Relaxed structures from a DFT study of these cases:
- Br in place of one Mo atom 3.1 Å below the Si-terminated tetragonal MoSi2(112) surface
- Br in place of one Mo atom 5.0 Å below the Si-terminated tetragonal MoSi2(112) surface

They can include metastable forms, forms that only their symmetry keeps from distorting, and reference structures, such as a clean host or a free molecule. Many lattices were held, and may come from another functional. Learned potentials proposed many of the starting structures, and made any amorphous part.

A slab (1 Br, 19 Mo and 48 Si atoms), relaxed in rev-vdW-DF2 with the first 20 atoms held:
68
Lattice="9.0932 0 0 -4.5466 9.0856 0 0 0 24" pbc="T T F"
Si 2.273 3.452 5.5
Si 6.82 3.452 5.5
Si -2.273 7.995 5.5
Si 2.273 7.995 5.5
Si 0 2.289 6.172
Si 4.546 2.289 6.172
Si 0 6.832 6.172
Si 4.546 6.832 6.172
Mo 2.273 1.168 6.82
Mo 6.82 1.168 6.82
Mo -2.273 5.711 6.82
Mo 2.273 5.711 6.82
Si 0 0.047 7.468
Si 4.546 0.047 7.468
Si 0 4.59 7.468
Si 4.546 4.59 7.468
Si 2.273 3.426 8.141
Si 6.82 3.426 8.141
Si -2.273 7.969 8.141
Si 2.273 7.969 8.141
Mo 0.003 2.293 8.798
Mo 4.545 2.292 8.798
Mo 0.002 6.839 8.79
Mo 4.544 6.837 8.792
Si 2.272 1.157 9.403
Si 6.821 1.164 9.406
Si -2.273 5.708 9.423
Si 2.273 5.707 9.402
Si 4.549 0.004 10.103
Si 9.09 0.003 10.098
Si -0.001 4.55 10.093
Si 4.552 4.552 10.094
Mo 2.275 3.42 10.761
Mo 6.824 3.42 10.752
Mo -2.275 7.962 10.753
Mo 2.273 7.97 10.761
Si -0.003 2.291 11.425
Si 4.549 2.288 11.409
Si -0.009 6.831 11.405
Si 4.545 6.832 11.415
Si 2.28 1.134 12.086
Si 6.822 1.156 12.092
Si -2.279 5.689 12.142
Si 2.274 5.699 12.082
Mo 0.019 0.005 12.728
Mo 4.528 4.546 12.692
Mo 0.02 4.563 12.696
Mo -0.015 9.078 12.738
Si 2.255 3.404 13.312
Si 6.829 3.473 13.306
Si -2.307 7.949 13.315
Si 2.25 7.952 13.336
Si 4.583 2.329 14.076
Si 0.001 6.766 14.124
Si 0.042 2.263 14.158
Si 4.554 6.775 14.151
Mo 2.305 1.12 14.647
Mo 6.851 1.147 14.627
Mo 2.266 5.639 14.643
Si 0.046 4.524 15.301
Si 4.772 4.691 15.339
Si 0.1 0.029 15.357
Si 4.681 0.253 15.371
Si 2.6 3.339 15.747
Si 6.963 3.46 15.74
Si -1.595 7.784 15.662
Si 2.578 7.889 15.786
Br -2.066 7.017 17.751

A slab (1 Br, 19 Mo and 48 Si atoms), relaxed in rev-vdW-DF2 with the first 20 atoms held:
68
Lattice="9.0932 0 0 -4.5466 9.0856 0 0 0 24" pbc="T T F"
Si 2.273 3.452 5.5
Si 6.82 3.452 5.5
Si -2.273 7.995 5.5
Si 2.273 7.995 5.5
Si 0 2.289 6.172
Si 4.546 2.289 6.172
Si 0 6.832 6.172
Si 4.546 6.832 6.172
Mo 2.273 1.168 6.82
Mo 6.82 1.168 6.82
Mo -2.273 5.711 6.82
Mo 2.273 5.711 6.82
Si 0 0.047 7.468
Si 4.546 0.047 7.468
Si 0 4.59 7.468
Si 4.546 4.59 7.468
Si 2.273 3.426 8.141
Si 6.82 3.426 8.141
Si -2.273 7.969 8.141
Si 2.273 7.969 8.141
Mo 0.002 2.293 8.798
Mo 4.544 2.292 8.798
Mo 0.002 6.838 8.792
Mo 4.545 6.839 8.789
Si 2.274 1.156 9.403
Si 6.819 1.164 9.406
Si -2.274 5.708 9.423
Si 2.273 5.707 9.401
Si -0.001 0.003 10.102
Si 4.55 0.003 10.101
Si 4.548 4.548 10.092
Si -0.005 4.552 10.093
Mo 2.27 3.419 10.759
Mo 6.815 3.42 10.751
Mo -2.272 7.961 10.756
Mo 2.273 7.97 10.762
Si -0.005 2.286 11.405
Si 4.548 2.288 11.427
Si 0.001 6.831 11.416
Si 4.556 6.829 11.404
Si 2.268 1.133 12.087
Si 6.814 1.157 12.095
Si -2.271 5.687 12.139
Si 2.27 5.699 12.08
Mo 4.526 0.003 12.735
Mo 0.017 4.543 12.69
Mo 4.524 4.563 12.692
Mo -4.533 9.079 12.738
Si 2.288 3.404 13.309
Si 6.808 3.476 13.312
Si -2.24 7.945 13.323
Si 2.307 7.952 13.334
Si -0.036 2.325 14.063
Si -0.021 6.768 14.147
Si 4.544 6.758 14.121
Si 4.504 2.277 14.156
Mo 2.235 1.123 14.644
Mo 6.786 1.149 14.629
Mo 2.281 5.639 14.636
Si 4.498 4.51 15.306
Si -0.235 4.7 15.333
Si 4.443 0.077 15.376
Si 8.954 0.268 15.37
Si 1.97 3.349 15.743
Si 6.677 3.461 15.748
Si -2.97 7.787 15.661
Si 1.912 7.88 15.763
Br -2.486 7.022 17.748

A slab (1 Br, 19 Mo and 48 Si atoms), relaxed in rev-vdW-DF2 with the first 20 atoms held:
68
Lattice="9.0932 0 0 -4.5466 9.0856 0 0 0 24" pbc="T T F"
Si 2.273 3.452 5.5
Si 6.82 3.452 5.5
Si -2.273 7.995 5.5
Si 2.273 7.995 5.5
Si 0 2.289 6.172
Si 4.546 2.289 6.172
Si 0 6.832 6.172
Si 4.546 6.832 6.172
Mo 2.273 1.168 6.82
Mo 6.82 1.168 6.82
Mo -2.273 5.711 6.82
Mo 2.273 5.711 6.82
Si 0 0.047 7.468
Si 4.546 0.047 7.468
Si 0 4.59 7.468
Si 4.546 4.59 7.468
Si 2.273 3.426 8.141
Si 6.82 3.426 8.141
Si -2.273 7.969 8.141
Si 2.273 7.969 8.141
Mo 0 2.296 8.799
Mo 4.547 2.295 8.794
Mo 0 6.837 8.827
Mo 4.547 6.83 8.782
Si 2.27 1.158 9.392
Si 6.823 1.157 9.392
Si -2.276 5.698 9.404
Si 2.277 5.698 9.404
Si 4.546 0.019 10.096
Si 0 4.535 10.121
Si 4.547 4.544 10.089
Si 0 0.007 10.195
Mo 2.278 3.424 10.761
Mo 6.816 3.422 10.761
Mo -2.271 7.958 10.761
Mo 2.271 7.959 10.759
Si 4.548 6.812 11.333
Si 0.001 2.316 11.405
Si 4.545 2.322 11.434
Si 0 6.805 11.431
Si 2.286 1.134 12.039
Si 6.803 1.135 12.038
Si -2.318 5.679 12.103
Si 2.32 5.681 12.102
Mo 4.546 0.007 12.7
Mo 4.548 4.548 12.722
Mo 0.001 4.541 12.754
Si -2.093 7.876 13.325
Si 2.092 7.876 13.322
Si 2.237 3.392 13.356
Si 6.855 3.392 13.359
Br 4.537 9.03 13.574
Si 4.549 2.231 14.099
Si 0 6.81 14.199
Mo 2.243 1.074 14.623
Mo 6.848 1.074 14.619
Si 0 2.547 14.566
Mo -2.288 5.658 14.67
Mo 2.293 5.658 14.67
Si 4.548 6.743 15.027
Si 4.545 0.063 15.318
Si 4.551 4.402 15.298
Si 0.001 4.686 15.472
Si 2.349 3.291 15.932
Si 6.75 3.291 15.945
Si 0.01 0.067 16.05
Si -2.137 7.858 15.97
Si 2.117 7.859 15.96

A slab (1 Br, 19 Mo and 48 Si atoms), relaxed in rev-vdW-DF2 with the first 20 atoms held:
68
Lattice="9.0932 0 0 -4.5466 9.0856 0 0 0 24" pbc="T T F"
Si 2.273 3.452 5.5
Si 6.82 3.452 5.5
Si -2.273 7.995 5.5
Si 2.273 7.995 5.5
Si 0 2.289 6.172
Si 4.546 2.289 6.172
Si 0 6.832 6.172
Si 4.546 6.832 6.172
Mo 2.273 1.168 6.82
Mo 6.82 1.168 6.82
Mo -2.273 5.711 6.82
Mo 2.273 5.711 6.82
Si 0 0.047 7.468
Si 4.546 0.047 7.468
Si 0 4.59 7.468
Si 4.546 4.59 7.468
Si 2.273 3.426 8.141
Si 6.82 3.426 8.141
Si -2.273 7.969 8.141
Si 2.273 7.969 8.141
Mo 0.002 2.297 8.798
Mo 4.546 2.298 8.792
Mo -0.001 6.836 8.819
Mo 4.55 6.827 8.776
Si 2.273 1.158 9.407
Si 6.823 1.159 9.387
Si -2.271 5.701 9.406
Si 2.276 5.695 9.404
Si 4.542 0.024 10.099
Si 0.002 4.532 10.118
Si 4.552 4.535 10.091
Si 0.001 0.009 10.183
Mo 2.265 7.953 10.733
Mo 2.281 3.426 10.764
Mo 6.819 3.425 10.762
Mo -2.269 7.96 10.758
Si 4.564 6.788 11.3
Si 0.012 2.307 11.427
Si 4.522 2.323 11.442
Si 0.003 6.812 11.424
Si 6.767 1.169 12.006
Si 2.19 1.109 12.11
Si -2.294 5.698 12.118
Si 2.33 5.676 12.096
Mo 4.568 0.014 12.7
Mo 0.013 4.547 12.741
Mo 4.561 4.569 12.744
Si 2.013 7.788 13.34
Si -2.116 7.954 13.321
Si 2.27 3.392 13.351
Si 6.859 3.393 13.362
Br 4.217 8.773 13.452
Si 4.59 2.243 14.107
Si -0.038 6.802 14.27
Si 0.043 2.454 14.424
Mo 6.865 1.075 14.61
Mo 2.329 1.116 14.684
Mo 2.286 5.632 14.7
Mo -2.272 5.65 14.669
Si 4.528 6.678 14.958
Si 4.541 0.092 15.337
Si 4.571 4.364 15.351
Si -0.012 4.583 15.422
Si 0.048 0.208 15.858
Si 2.294 3.317 15.911
Si -2.446 7.878 15.852
Si 6.797 3.265 15.958
Si 1.868 7.809 15.992

A slab (1 Br, 19 Mo and 48 Si atoms), relaxed in rev-vdW-DF2 with the first 20 atoms held:
68
Lattice="9.0932 0 0 -4.5466 9.0856 0 0 0 24" pbc="T T F"
Si 2.273 3.452 5.5
Si 6.82 3.452 5.5
Si -2.273 7.995 5.5
Si 2.273 7.995 5.5
Si 0 2.289 6.172
Si 4.546 2.289 6.172
Si 0 6.832 6.172
Si 4.546 6.832 6.172
Mo 2.273 1.168 6.82
Mo 6.82 1.168 6.82
Mo -2.273 5.711 6.82
Mo 2.273 5.711 6.82
Si 0 0.047 7.468
Si 4.546 0.047 7.468
Si 0 4.59 7.468
Si 4.546 4.59 7.468
Si 2.273 3.426 8.141
Si 6.82 3.426 8.141
Si -2.273 7.969 8.141
Si 2.273 7.969 8.141
Mo 0.001 2.297 8.784
Mo 4.544 2.297 8.779
Mo -0.001 6.84 8.809
Mo 4.548 6.834 8.78
Si 2.269 1.152 9.403
Si 6.818 1.157 9.389
Si -2.28 5.702 9.409
Si 2.283 5.697 9.399
Si 4.54 0.018 10.107
Si 0.003 4.543 10.104
Si 4.554 4.558 10.104
Si -0.005 0.017 10.185
Mo 2.278 3.414 10.746
Mo 6.824 3.421 10.73
Mo 2.277 7.954 10.739
Mo -2.29 7.959 10.769
Si -0.004 2.297 11.41
Si 4.56 2.29 11.418
Si -0.019 6.859 11.435
Si 4.534 6.865 11.408
Si 6.846 1.1 12.025
Si 2.278 1.119 12.089
Si -2.252 5.705 12.113
Si 2.277 5.699 12.077
Mo 4.542 0.029 12.694
Mo 0.016 4.533 12.701
Mo 4.548 4.572 12.706
Si 2.261 3.389 13.296
Si 6.832 3.37 13.294
Si 2.34 8.021 13.321
Si -2.77 8.079 13.322
Si 0.066 6.785 14.036
Si 0.021 2.16 14.102
Si 4.561 2.287 14.107
Si 4.577 6.677 14.167
Mo 6.757 1.136 14.515
Mo 2.31 5.702 14.637
Mo 2.327 1.124 14.661
Mo -2.202 5.553 14.651
Si 4.628 0.134 15.318
Si 0.135 4.491 15.261
Si 4.677 4.535 15.334
Si -1.711 7.761 15.543
Si 2.576 3.404 15.75
Si 7.31 3.163 15.818
Si 2.251 8.05 15.848
Br 0.948 0.283 16.852
Si 7.509 0.936 17.13

A slab (1 Br, 19 Mo and 48 Si atoms), relaxed in rev-vdW-DF2 with the first 20 atoms held:
68
Lattice="9.0932 0 0 -4.5466 9.0856 0 0 0 24" pbc="T T F"
Si 2.273 3.452 5.5
Si 6.82 3.452 5.5
Si -2.273 7.995 5.5
Si 2.273 7.995 5.5
Si 0 2.289 6.172
Si 4.546 2.289 6.172
Si 0 6.832 6.172
Si 4.546 6.832 6.172
Mo 2.273 1.168 6.82
Mo 6.82 1.168 6.82
Mo -2.273 5.711 6.82
Mo 2.273 5.711 6.82
Si 0 0.047 7.468
Si 4.546 0.047 7.468
Si 0 4.59 7.468
Si 4.546 4.59 7.468
Si 2.273 3.426 8.141
Si 6.82 3.426 8.141
Si -2.273 7.969 8.141
Si 2.273 7.969 8.141
Mo 0.026 2.297 8.825
Mo 4.571 2.301 8.821
Mo -0.023 6.831 8.799
Mo 4.546 6.845 8.848
Si 2.18 5.513 9.271
Si 2.347 1.164 9.409
Si 6.841 1.171 9.412
Si -2.259 5.702 9.436
Si 0.157 0.118 10.133
Si 4.596 4.545 10.136
Si 0.009 4.56 10.131
Si 0.127 9.061 10.136
Mo 2.319 3.421 10.763
Mo 6.863 3.417 10.778
Br 2.742 7.316 10.785
Mo -2.248 7.967 10.782
Si 0.045 2.318 11.49
Si 4.595 2.285 11.472
Si -0.054 6.879 11.476
Si 4.889 6.823 11.787
Si 2.342 1.135 12.112
Si 6.879 1.103 12.125
Si -2.139 5.615 12.147
Si 2.352 5.43 12.286
Mo 4.609 0 12.747
Mo 0.076 4.565 12.742
Mo 0.071 0.054 12.792
Mo 4.637 4.523 12.773
Si 6.882 3.367 13.381
Si -2.19 7.944 13.407
Si 2.357 3.321 13.463
Si 2.319 8.014 13.53
Si 0.071 2.3 14.288
Si 4.624 2.291 14.289
Si 0.06 6.849 14.339
Si 4.613 6.855 14.415
Mo 2.341 1.092 14.685
Mo 6.886 1.146 14.724
Mo -2.206 5.648 14.702
Mo 2.338 5.661 14.705
Si 0.051 0.019 15.405
Si 4.615 0.007 15.375
Si 0.103 4.54 15.37
Si 4.624 4.524 15.39
Si 7.002 3.351 15.909
Si -2.243 7.874 15.941
Si 2.428 3.338 16
Si 2.283 7.895 16.022

A slab (1 Br, 19 Mo and 48 Si atoms), relaxed in rev-vdW-DF2 with the first 20 atoms held:
68
Lattice="9.0932 0 0 -4.5466 9.0856 0 0 0 24" pbc="T T F"
Si 2.273 3.452 5.5
Si 6.82 3.452 5.5
Si -2.273 7.995 5.5
Si 2.273 7.995 5.5
Si 0 2.289 6.172
Si 4.546 2.289 6.172
Si 0 6.832 6.172
Si 4.546 6.832 6.172
Mo 2.273 1.168 6.82
Mo 6.82 1.168 6.82
Mo -2.273 5.711 6.82
Mo 2.273 5.711 6.82
Si 0 0.047 7.468
Si 4.546 0.047 7.468
Si 0 4.59 7.468
Si 4.546 4.59 7.468
Si 2.273 3.426 8.141
Si 6.82 3.426 8.141
Si -2.273 7.969 8.141
Si 2.273 7.969 8.141
Mo 4.526 2.289 8.83
Mo -0.014 6.808 8.809
Mo 4.549 6.842 8.832
Mo -0.007 2.265 8.85
Si 6.81 1.362 9.308
Si 2.213 1.204 9.411
Si -2.281 5.694 9.438
Si 2.276 5.73 9.426
Si 4.282 0.04 9.98
Si 0.021 4.535 10.127
Si 4.55 4.56 10.139
Si -4.429 9.049 10.143
Mo 2.288 3.417 10.787
Mo 6.83 3.424 10.816
Mo -2.254 7.944 10.793
Br 1.91 8.59 10.921
Si 0.048 2.278 11.484
Si 4.563 2.3 11.491
Si -0.089 6.731 11.486
Si 4.485 6.858 11.48
Si 2.308 1.125 12.124
Si -2.297 5.67 12.137
Si 2.301 5.669 12.17
Si 6.96 1.387 12.33
Mo 0.058 9.06 12.725
Mo 0.065 0.001 12.789
Mo 0.02 4.537 12.764
Mo 4.571 4.536 12.771
Si 2.305 3.392 13.365
Si -2.221 7.918 13.381
Si 6.831 3.487 13.481
Si 2.377 7.894 13.617
Si 0.038 2.277 14.314
Si 4.576 2.306 14.327
Si 0.044 6.799 14.286
Si 4.596 6.807 14.323
Mo 2.329 1.081 14.668
Mo 6.854 1.107 14.726
Mo 2.315 5.597 14.73
Mo -2.231 5.652 14.714
Si 0.015 9.071 15.335
Si 0.01 4.522 15.389
Si 4.572 4.527 15.404
Si 4.533 9.078 15.416
Si 2.2 3.285 15.882
Si -2.416 7.88 15.914
Si 6.782 3.324 15.995
Si 2.039 7.825 16.077

A slab (1 Br, 19 Mo and 48 Si atoms), relaxed in rev-vdW-DF2 with the first 20 atoms held:
68
Lattice="9.0932 0 0 -4.5466 9.0856 0 0 0 24" pbc="T T F"
Si 2.273 3.452 5.5
Si 6.82 3.452 5.5
Si -2.273 7.995 5.5
Si 2.273 7.995 5.5
Si 0 2.289 6.172
Si 4.546 2.289 6.172
Si 0 6.832 6.172
Si 4.546 6.832 6.172
Mo 2.273 1.168 6.82
Mo 6.82 1.168 6.82
Mo -2.273 5.711 6.82
Mo 2.273 5.711 6.82
Si 0 0.047 7.468
Si 4.546 0.047 7.468
Si 0 4.59 7.468
Si 4.546 4.59 7.468
Si 2.273 3.426 8.141
Si 6.82 3.426 8.141
Si -2.273 7.969 8.141
Si 2.273 7.969 8.141
Mo -0.002 2.289 8.8
Mo 4.548 2.292 8.801
Mo -0.005 6.828 8.802
Mo 4.552 6.828 8.8
Si 2.274 1.158 9.399
Si 6.819 1.157 9.399
Si -2.273 5.689 9.399
Si 2.274 5.716 9.354
Si 0.022 4.538 10.103
Si 4.524 4.54 10.092
Si 0.031 9.075 10.069
Si 4.518 9.07 10.07
Mo -2.274 7.965 10.74
Mo 2.27 3.438 10.76
Mo 6.826 3.415 10.769
Si 0.001 2.265 11.412
Si 4.544 2.28 11.419
Si -0.173 6.788 11.359
Si 4.725 6.781 11.374
Br 2.282 7.896 11.862
Si 2.276 1.094 12.043
Si -2.277 5.653 12.105
Si 6.818 1.35 12.264
Si 2.28 5.493 12.333
Mo 0.003 4.561 12.734
Mo 4.545 4.553 12.706
Mo 0.033 9.058 12.698
Mo 4.519 9.064 12.706
Si 2.26 3.293 13.381
Si 6.818 3.466 13.416
Si -2.258 7.918 13.357
Si 0.07 6.797 14.122
Si 0.004 2.288 14.22
Si 4.558 2.296 14.253
Si 4.525 6.781 14.262
Mo 2.275 1.062 14.582
Mo -2.258 5.665 14.628
Mo 6.799 1.133 14.711
Mo 2.299 5.457 14.796
Si 2.315 7.809 15.16
Si 9.041 0.08 15.356
Si 4.632 4.513 15.365
Si -0.014 9.075 15.359
Si -0.005 4.582 15.486
Si 2.528 3.2 15.905
Si 7.02 3.303 15.92
Si -2.658 7.873 15.93
Si -0.57 6.826 16.64
